Relaxed structures from a DFT study of these cases:
- Ti in place of one Ni atom 0.3 Å below the Ni/Si-terminated NiSi(111) surface; axes b < a < c
- Ti in place of one Ni atom 0.5 Å below the Ni/Si-terminated NiSi(111) surface; axes b < a < c
- Ti in place of one Ni atom 1.7 Å below the Ni/Si-terminated NiSi(111) surface; axes b < a < c
- Ti in place of one Ni atom 4.0 Å below the Ni/Si-terminated NiSi(111) surface; axes b < a < c

They can include metastable forms, forms that only their symmetry keeps from distorting, and reference structures, such as a clean host or a free molecule. Many lattices were held, and may come from another functional. Learned potentials proposed many of the starting structures, and made any amorphous part.

A slab (35 Ni, 40 Si and 1 Ti atoms), relaxed in rev-vdW-DF2 with the first 26 atoms held:
76
Lattice="10.154 0 0 -0.47 7.5943 0 0 0 24.3" pbc="T T F"
Si 8.977 0.833 5.5
Si 3.665 4.63 5.5
Ni 1.128 0.699 5.714
Ni 5.97 4.496 5.714
Si 5.958 2.223 5.849
Si 0.646 6.02 5.849
Si 3.379 1.497 5.925
Si 8.221 5.294 5.925
Ni 8.209 3.022 6.06
Ni 2.897 6.819 6.06
Si 0.36 2.887 6.274
Si 5.202 6.684 6.274
Ni 7.278 0.711 7.01
Ni 1.966 4.508 7.01
Ni 4.285 3.147 7.279
Ni 9.127 6.944 7.279
Si 1.049 0.97 8.015
Si 5.891 4.768 8.015
Ni 3.354 0.836 8.229
Ni 8.196 4.633 8.229
Si 5.605 1.635 8.44
Si 8.184 2.361 8.365
Si 0.293 5.432 8.44
Si 2.872 6.158 8.365
Ni 0.281 3.159 8.575
Ni 5.123 6.956 8.575
Si 2.591 3.028 8.773
Si 7.425 6.819 8.775
Ni 9.492 0.85 9.549
Ni 4.203 4.657 9.57
Ni 6.497 3.281 9.819
Ni 1.196 7.094 9.791
Si 3.263 1.144 10.517
Si 8.098 4.932 10.504
Ni 0.267 4.794 10.728
Ni 5.576 1.031 10.799
Si 0.231 2.521 10.857
Si 5.064 6.358 10.877
Si 7.804 1.766 11.04
Si 2.515 5.592 10.958
Ni 2.477 3.308 11.086
Ni 7.328 7.101 11.111
Si 9.641 6.957 11.276
Si 4.787 3.18 11.365
Ni 1.554 0.997 12.016
Ni 6.364 4.845 11.985
Ni 8.7 3.463 12.259
Ni 3.413 7.282 12.298
Si 0.179 5.082 13.027
Si 5.463 1.29 13.168
Ni 2.451 4.93 13.23
Si 10.027 1.907 13.36
Si 2.39 2.658 13.434
Si 7.237 6.48 13.437
Si 4.681 5.732 13.478
Ni 9.527 7.229 13.536
Ni 7.798 1.189 13.563
Ni 4.622 3.456 13.673
Si 6.968 3.48 13.732
Si 1.709 7.131 13.789
Ni 8.612 4.975 14.478
Ni 3.721 1.218 14.651
Ni 0.602 3.541 14.793
Ni 5.511 7.381 14.895
Ni 9.923 1.188 15.587
Si 2.147 5.141 15.603
Si 8.57 3.009 15.708
Ni 4.52 5.099 15.711
Ti 6.091 2.42 15.793
Si 6.798 5.491 15.895
Si 9.435 6.529 15.891
Si 1.824 2.01 16.039
Ni 1.408 7.336 15.99
Si 7.801 0.541 16.117
Si 3.659 7.175 16.32
Si 3.803 3.104 16.387

A slab (35 Ni, 40 Si and 1 Ti atoms), relaxed in rev-vdW-DF2 with the first 26 atoms held:
76
Lattice="10.154 0 0 -0.47 7.5943 0 0 0 24.3" pbc="T T F"
Si 8.977 0.833 5.5
Si 3.665 4.63 5.5
Ni 1.128 0.699 5.714
Ni 5.97 4.496 5.714
Si 5.958 2.223 5.849
Si 0.646 6.02 5.849
Si 3.379 1.497 5.925
Si 8.221 5.294 5.925
Ni 8.209 3.022 6.06
Ni 2.897 6.819 6.06
Si 0.36 2.887 6.274
Si 5.202 6.684 6.274
Ni 7.278 0.711 7.01
Ni 1.966 4.508 7.01
Ni 4.285 3.147 7.279
Ni 9.127 6.944 7.279
Si 1.049 0.97 8.015
Si 5.891 4.768 8.015
Ni 3.354 0.836 8.229
Ni 8.196 4.633 8.229
Si 5.605 1.635 8.44
Si 8.184 2.361 8.365
Si 0.293 5.432 8.44
Si 2.872 6.158 8.365
Ni 0.281 3.159 8.575
Ni 5.123 6.956 8.575
Si 2.583 3.024 8.778
Si 7.428 6.82 8.779
Ni 4.192 4.647 9.539
Ni 9.501 0.853 9.564
Ni 6.516 3.295 9.815
Ni 1.176 7.093 9.805
Si 3.229 1.144 10.527
Si 8.103 4.928 10.519
Ni 5.548 1.005 10.71
Ni 0.258 4.786 10.747
Si 0.215 2.517 10.906
Si 2.514 5.586 10.926
Si 5.077 6.329 10.865
Si 7.798 1.749 11.009
Ni 2.472 3.309 11.105
Ni 7.328 7.087 11.102
Si 4.792 3.185 11.299
Si 9.639 6.969 11.345
Ni 6.393 4.832 12.036
Ni 1.541 1.032 12.06
Ni 8.688 3.451 12.284
Ni 3.397 7.262 12.27
Si 5.472 1.314 13.02
Si 0.099 5.06 13.067
Ni 2.418 4.966 13.197
Ni 7.828 1.208 13.392
Si 4.678 5.723 13.423
Si 2.332 2.712 13.471
Si 7.244 6.5 13.456
Si 10.027 1.906 13.55
Ni 4.614 3.471 13.585
Si 6.9 3.321 13.729
Ni 9.531 7.214 13.668
Si 1.684 7.126 13.776
Ni 3.705 1.191 14.492
Ni 8.486 4.878 14.595
Ni 5.49 7.422 14.677
Ni 0.626 3.657 14.935
Si 8.567 2.693 15.587
Si 2.257 5.227 15.554
Ni 4.503 5.222 15.697
Ti 8.681 0.162 15.789
Ni 6.479 3.624 15.91
Si -0.111 5.909 15.896
Si 4.326 2.966 15.979
Ni 1.516 7.471 15.969
Si 2.036 2.13 16.054
Si 6.687 5.852 16.096
Si 3.837 7.361 16.365
Si 6.246 1.311 16.478

A slab (35 Ni, 40 Si and 1 Ti atoms), relaxed in rev-vdW-DF2 with the first 26 atoms held:
76
Lattice="10.154 0 0 -0.47 7.5943 0 0 0 24.3" pbc="T T F"
Si 8.977 0.833 5.5
Si 3.665 4.63 5.5
Ni 1.128 0.699 5.714
Ni 5.97 4.496 5.714
Si 5.958 2.223 5.849
Si 0.646 6.02 5.849
Si 3.379 1.497 5.925
Si 8.221 5.294 5.925
Ni 8.209 3.022 6.06
Ni 2.897 6.819 6.06
Si 0.36 2.887 6.274
Si 5.202 6.684 6.274
Ni 7.278 0.711 7.01
Ni 1.966 4.508 7.01
Ni 4.285 3.147 7.279
Ni 9.127 6.944 7.279
Si 1.049 0.97 8.015
Si 5.891 4.768 8.015
Ni 3.354 0.836 8.229
Ni 8.196 4.633 8.229
Si 5.605 1.635 8.44
Si 8.184 2.361 8.365
Si 0.293 5.432 8.44
Si 2.872 6.158 8.365
Ni 0.281 3.159 8.575
Ni 5.123 6.956 8.575
Si 2.584 3.024 8.776
Si 7.428 6.817 8.785
Ni 9.498 0.858 9.549
Ni 4.195 4.647 9.547
Ni 6.512 3.291 9.821
Ni 1.184 7.094 9.791
Si 3.232 1.141 10.525
Si 8.094 4.928 10.528
Ni 5.552 1.006 10.733
Ni 0.26 4.781 10.729
Si 0.21 2.513 10.913
Si 2.513 5.58 10.924
Si 5.067 6.327 10.879
Si 7.804 1.76 11.006
Ni 2.469 3.3 11.098
Ni 7.311 7.095 11.114
Si 4.793 3.183 11.309
Si 9.629 6.962 11.279
Ni 1.532 1.015 12.044
Ni 6.388 4.838 12.057
Ni 8.696 3.451 12.294
Ni 3.388 7.26 12.27
Si 0.136 5.067 13.04
Si 5.465 1.29 13.067
Ni 2.428 4.939 13.19
Ni 7.782 1.173 13.369
Si 2.385 2.672 13.44
Si 4.686 5.761 13.472
Si 7.277 6.495 13.472
Ni 9.556 7.254 13.546
Si 9.988 1.935 13.579
Ni 4.655 3.487 13.571
Si 6.973 3.362 13.791
Si 1.69 7.122 13.794
Ni 3.743 1.178 14.548
Ni 8.597 4.956 14.529
Ni 0.7 3.606 14.905
Ni 5.545 7.418 14.854
Si 2.329 5.145 15.532
Si 7.13 1.615 15.735
Ni 4.62 5.188 15.719
Ti 9.152 0.158 15.772
Si 4.475 2.934 15.932
Si 1.957 1.975 15.988
Ni 6.639 3.738 15.97
Ni 1.402 7.304 15.999
Si 6.931 5.935 16.115
Si -0.099 5.521 16.325
Si 3.686 7.191 16.269
Si 8.952 3.348 16.374

A slab (35 Ni, 40 Si and 1 Ti atoms), relaxed in rev-vdW-DF2 with the first 26 atoms held:
76
Lattice="10.154 0 0 -0.47 7.5943 0 0 0 24.3" pbc="T T F"
Si 8.977 0.833 5.5
Si 3.665 4.63 5.5
Ni 1.128 0.699 5.714
Ni 5.97 4.496 5.714
Si 5.958 2.223 5.849
Si 0.646 6.02 5.849
Si 3.379 1.497 5.925
Si 8.221 5.294 5.925
Ni 8.209 3.022 6.06
Ni 2.897 6.819 6.06
Si 0.36 2.887 6.274
Si 5.202 6.684 6.274
Ni 7.278 0.711 7.01
Ni 1.966 4.508 7.01
Ni 4.285 3.147 7.279
Ni 9.127 6.944 7.279
Si 1.049 0.97 8.015
Si 5.891 4.768 8.015
Ni 3.354 0.836 8.229
Ni 8.196 4.633 8.229
Si 5.605 1.635 8.44
Si 8.184 2.361 8.365
Si 0.293 5.432 8.44
Si 2.872 6.158 8.365
Ni 0.281 3.159 8.575
Ni 5.123 6.956 8.575
Si 2.587 3.024 8.788
Si 7.426 6.819 8.763
Ni 9.509 0.852 9.548
Ni 4.191 4.649 9.561
Ni 6.493 3.299 9.803
Ni 1.181 7.086 9.801
Si 3.247 1.12 10.533
Si 8.083 4.941 10.512
Ni 5.563 1.004 10.741
Ni 0.25 4.806 10.75
Si 7.817 1.777 10.934
Si 0.238 2.528 10.872
Si 5.047 6.329 10.899
Si 2.497 5.569 10.977
Ni 2.48 3.293 11.122
Ni 7.31 7.101 11.068
Si 4.789 3.175 11.336
Si 9.629 6.981 11.323
Ni 1.541 1.014 12.03
Ni 6.363 4.803 12.026
Ni 8.701 3.466 12.242
Ni 3.383 7.24 12.322
Si 5.462 1.289 13.038
Si 0.136 5.086 13.064
Ni 7.791 1.147 13.212
Ni 2.428 4.904 13.285
Si 10.007 1.949 13.425
Si 7.297 6.461 13.356
Si 2.47 2.598 13.494
Si 4.66 5.724 13.512
Ni 9.537 7.256 13.623
Si 7.004 3.314 13.741
Ni 4.673 3.431 13.685
Si 1.679 7.149 13.808
Ni 8.55 4.956 14.514
Ni 5.669 7.386 14.714
Ni 0.62 3.615 14.843
Ti 3.999 0.956 15.125
Si 7.395 1.429 15.606
Si 2.096 5.183 15.646
Ni 9.733 1.39 15.656
Si 1.844 2.02 15.859
Ni 6.494 3.637 15.889
Ni 4.476 5.442 15.856
Si 6.832 5.889 15.962
Si 9.091 6.767 15.996
Ni 1.139 7.335 16.012
Si 4.239 3.269 16.089
Si 8.802 3.402 16.236
Si 3.11 6.847 17.082

A slab (35 Ni, 40 Si and 1 Ti atoms), relaxed in rev-vdW-DF2 with the first 26 atoms held:
76
Lattice="10.154 0 0 -0.47 7.5943 0 0 0 24.3" pbc="T T F"
Si 8.977 0.833 5.5
Si 3.665 4.63 5.5
Ni 1.128 0.699 5.714
Ni 5.97 4.496 5.714
Si 5.958 2.223 5.849
Si 0.646 6.02 5.849
Si 3.379 1.497 5.925
Si 8.221 5.294 5.925
Ni 8.209 3.022 6.06
Ni 2.897 6.819 6.06
Si 0.36 2.887 6.274
Si 5.202 6.684 6.274
Ni 7.278 0.711 7.01
Ni 1.966 4.508 7.01
Ni 4.285 3.147 7.279
Ni 9.127 6.944 7.279
Si 1.049 0.97 8.015
Si 5.891 4.768 8.015
Ni 3.354 0.836 8.229
Ni 8.196 4.633 8.229
Si 5.605 1.635 8.44
Si 8.184 2.361 8.365
Si 0.293 5.432 8.44
Si 2.872 6.158 8.365
Ni 0.281 3.159 8.575
Ni 5.123 6.956 8.575
Si 2.584 3.028 8.776
Si 7.421 6.833 8.77
Ni 9.507 0.84 9.538
Ni 4.194 4.652 9.562
Ni 1.172 7.075 9.814
Ni 6.528 3.291 9.851
Si 8.029 5.017 10.436
Si 3.236 1.133 10.514
Ni 5.555 1.018 10.748
Ni 0.223 4.834 10.793
Si 0.195 2.52 10.911
Si 5.024 6.352 10.884
Si 7.843 1.778 11
Si 2.49 5.573 10.981
Ni 2.459 3.302 11.093
Ni 7.29 7.125 11.098
Si 4.78 3.172 11.329
Si 9.606 6.985 11.333
Ni 1.554 0.992 12.035
Ni 6.31 4.848 12.025
Ni 3.375 7.282 12.282
Ti 8.656 3.69 12.462
Si 5.406 1.292 13.087
Si 0.298 5.221 13.187
Ni 7.701 1.168 13.348
Ni 2.528 4.956 13.321
Si 2.364 2.669 13.426
Si 7.258 6.447 13.426
Si 10.018 1.892 13.464
Si 4.706 5.765 13.452
Ni 4.576 3.453 13.625
Ni 9.504 7.267 13.637
Si 1.701 7.161 13.821
Si 6.802 3.324 13.984
Ni 3.709 1.178 14.597
Ni 8.593 5.065 14.712
Ni 0.646 3.613 14.82
Ni 5.571 7.401 14.861
Si 7.526 1.361 15.726
Si 2.159 5.184 15.695
Ni 4.557 5.152 15.665
Ni 9.906 1.393 15.757
Si 2.005 2.14 16.029
Si 4.426 2.924 16.014
Si 9.354 6.787 16.03
Ni 1.393 7.442 16.018
Si 6.832 5.898 16.07
Ni 6.633 3.601 16.175
Si 8.924 3.378 16.253
Si 3.654 7.159 16.255
